Relaxed surfaces of Zr3AlO (Cmcm)

Miller indices refer to the conventional cell with roughly a = 3.4 Å, b = 11.4 Å, c = 9.0 Å. A slab's termination, or an adsorbate's site, needn't be the most stable one. Unless it was free, the lattice is the bulk crystal's, which may come from another functional.

A (130) slab (8 Al, 8 O and 24 Zr atoms), relaxed in RPBE:
40
Lattice="7.7083 0 0 0 9.003 0 0 0 23.8522" pbc="T T F"
Al 2.146 6.752 7.479
O 5.368 0.039 8.03
O 5.368 4.462 8.03
Zr 7.586 4.915 7.964
Zr 5.006 6.752 7.977
Zr 7.586 8.589 7.964
Al 0.922 2.251 8.353
Zr 3.169 0.396 8.458
Zr 5.747 2.251 8.542
Zr 3.169 4.106 8.458
Al 7.585 6.752 10.085
Zr 2.763 6.752 10.321
Zr 5.418 4.898 10.438
Zr 5.418 8.607 10.438
O 3.125 0.02 10.676
O 3.125 4.481 10.676
Zr 0.84 0.453 10.825
Zr 0.84 4.049 10.825
Zr 3.542 2.251 11.011
Al 6.361 2.251 11.282
Al 5.404 6.752 12.57
Zr 0.515 6.752 12.841
Zr 3.216 4.954 13.027
Zr 3.216 8.55 13.027
O 0.932 4.522 13.176
O 0.932 8.983 13.176
Zr 6.347 0.396 13.414
Zr 6.347 4.105 13.414
Zr 1.294 2.251 13.531
Al 4.18 2.251 13.767
Zr 6.018 6.752 15.31
Zr 0.888 4.897 15.394
Zr 0.888 8.607 15.394
Al 3.135 6.752 15.499
O 6.397 4.541 15.822
O 6.397 8.964 15.822
Zr 4.179 0.414 15.888
Zr 6.759 2.251 15.875
Zr 4.179 4.088 15.888
Al 1.911 2.251 16.373

A (130) slab with H added as an adsorbate (8 Al, 1 H, 8 O and 24 Zr atoms), relaxed in RPBE with the first 20 atoms held:
41
Lattice="7.7083 0 0 0 9.003 0 0 0 23.8522" pbc="T T F"
Al 2.146 6.752 6.229
Zr 7.586 4.915 6.714
Zr 5.006 6.752 6.727
Zr 7.586 8.589 6.714
O 5.368 0.039 6.78
O 5.368 4.462 6.78
Al 0.922 2.251 7.103
Zr 3.169 0.396 7.208
Zr 3.169 4.106 7.208
Zr 5.747 2.251 7.292
Al 7.585 6.752 8.835
Zr 2.763 6.752 9.071
Zr 5.418 4.898 9.188
Zr 5.418 8.607 9.188
O 3.125 0.02 9.426
O 3.125 4.481 9.426
Zr 0.84 0.453 9.575
Zr 0.84 4.049 9.575
Zr 3.542 2.251 9.761
Al 6.361 2.251 10.032
Al 5.399 6.752 11.321
Zr 0.51 6.752 11.591
Zr 3.213 4.952 11.777
Zr 3.213 8.552 11.777
O 0.923 4.52 11.932
O 0.922 8.984 11.932
Zr 6.34 0.395 12.168
Zr 6.34 4.106 12.168
Zr 1.306 2.251 12.265
Al 4.182 2.25 12.492
Zr 0.885 4.886 14.147
Zr 5.991 6.752 14.064
Zr 0.885 8.618 14.147
Al 3.126 6.752 14.275
O 6.403 4.558 14.559
O 6.403 8.946 14.559
Zr 4.17 0.459 14.655
Zr 6.736 2.25 14.652
Zr 4.17 4.041 14.655
Al 1.859 2.251 15.098
H 4.906 2.25 15.641

A (130) slab with H added as an adsorbate (8 Al, 1 H, 8 O and 24 Zr atoms), relaxed in RPBE with the first 20 atoms held:
41
Lattice="7.7083 0 0 0 9.003 0 0 0 23.8522" pbc="T T F"
Al 2.146 6.752 6.229
Zr 7.586 4.915 6.714
Zr 5.006 6.752 6.727
Zr 7.586 8.589 6.714
O 5.368 0.039 6.78
O 5.368 4.462 6.78
Al 0.922 2.251 7.103
Zr 3.169 0.396 7.208
Zr 3.169 4.106 7.208
Zr 5.747 2.251 7.292
Al 7.585 6.752 8.835
Zr 2.763 6.752 9.071
Zr 5.418 4.898 9.188
Zr 5.418 8.607 9.188
O 3.125 0.02 9.426
O 3.125 4.481 9.426
Zr 0.84 0.453 9.575
Zr 0.84 4.049 9.575
Zr 3.542 2.251 9.761
Al 6.361 2.251 10.032
Al 5.398 6.752 11.346
Zr 0.511 6.752 11.58
Zr 3.211 4.94 11.767
Zr 3.211 8.565 11.767
O 0.936 4.533 11.944
O 0.936 8.971 11.944
Zr 6.351 0.396 12.164
Zr 6.351 4.105 12.164
Zr 1.286 2.251 12.269
Al 4.167 2.251 12.513
Zr 6.057 6.752 14.108
Zr 0.893 4.96 14.172
Al 3.187 6.752 14.202
Zr 0.893 8.544 14.172
O 6.369 0.031 14.562
Zr 4.176 0.413 14.633
Zr 6.802 2.251 14.622
Zr 4.176 4.088 14.633
O 6.369 4.471 14.562
Al 1.938 2.251 15.096
H 0.203 6.752 15.102

A (130) slab with OH added as an adsorbate (8 Al, 1 H, 9 O and 24 Zr atoms), relaxed in RPBE with the first 20 atoms held:
42
Lattice="7.7083 0 0 0 9.003 0 0 0 23.8522" pbc="T T F"
Al 2.146 6.752 6.229
Zr 7.586 4.915 6.714
Zr 5.006 6.752 6.727
Zr 7.586 8.589 6.714
O 5.368 0.039 6.78
O 5.368 4.462 6.78
Al 0.922 2.251 7.103
Zr 3.169 0.396 7.208
Zr 3.169 4.106 7.208
Zr 5.747 2.251 7.292
Al 7.585 6.752 8.835
Zr 2.763 6.752 9.071
Zr 5.418 4.898 9.188
Zr 5.418 8.607 9.188
O 3.125 0.02 9.426
O 3.125 4.481 9.426
Zr 0.84 0.453 9.575
Zr 0.84 4.049 9.575
Zr 3.542 2.251 9.761
Al 6.361 2.251 10.032
Al 5.403 6.752 11.33
Zr 0.512 6.752 11.594
Zr 3.215 4.953 11.772
Zr 3.215 8.551 11.772
O 0.925 4.524 11.932
O 0.925 8.98 11.932
Zr 6.343 0.394 12.167
Zr 6.343 4.107 12.167
Zr 1.308 2.251 12.259
Al 4.184 2.251 12.49
Zr 5.998 6.752 14.073
Zr 0.907 4.882 14.155
Zr 0.907 8.622 14.155
Al 3.146 6.752 14.268
O 6.42 4.573 14.549
O 6.42 8.931 14.549
Zr 4.153 0.482 14.66
Zr 6.758 2.251 14.652
Zr 4.154 4.021 14.661
Al 1.811 2.251 15.09
O 5.03 2.251 16.046
H 4.945 2.251 17.011

A (130) slab with OH added as an adsorbate (8 Al, 1 H, 9 O and 24 Zr atoms), relaxed in RPBE with the first 20 atoms held:
42
Lattice="7.7083 0 0 0 9.003 0 0 0 23.8522" pbc="T T F"
Al 2.146 6.752 6.229
Zr 7.586 4.915 6.714
Zr 5.006 6.752 6.727
Zr 7.586 8.589 6.714
O 5.368 0.039 6.78
O 5.368 4.462 6.78
Al 0.922 2.251 7.103
Zr 3.169 0.396 7.208
Zr 3.169 4.106 7.208
Zr 5.747 2.251 7.292
Al 7.585 6.752 8.835
Zr 2.763 6.752 9.071
Zr 5.418 4.898 9.188
Zr 5.418 8.607 9.188
O 3.125 0.02 9.426
O 3.125 4.481 9.426
Zr 0.84 0.453 9.575
Zr 0.84 4.049 9.575
Zr 3.542 2.251 9.761
Al 6.361 2.251 10.032
Al 5.401 6.752 11.351
Zr 0.52 6.752 11.592
Zr 3.214 4.931 11.753
Zr 3.214 8.573 11.753
O 0.937 4.529 11.955
O 0.937 8.976 11.955
Zr 6.362 0.391 12.157
Zr 6.362 4.111 12.157
Zr 1.299 2.251 12.291
Al 4.183 2.251 12.502
Al 3.232 6.752 14.132
Zr 6.058 6.752 14.117
Zr 0.922 4.962 14.198
Zr 0.922 8.542 14.198
O 6.349 0.063 14.548
O 6.349 4.438 14.548
Zr 4.158 0.418 14.624
Zr 6.803 2.251 14.621
Zr 4.157 4.083 14.625
Al 1.925 2.25 15.128
O 0.137 6.751 15.48
H 0.222 6.75 16.447
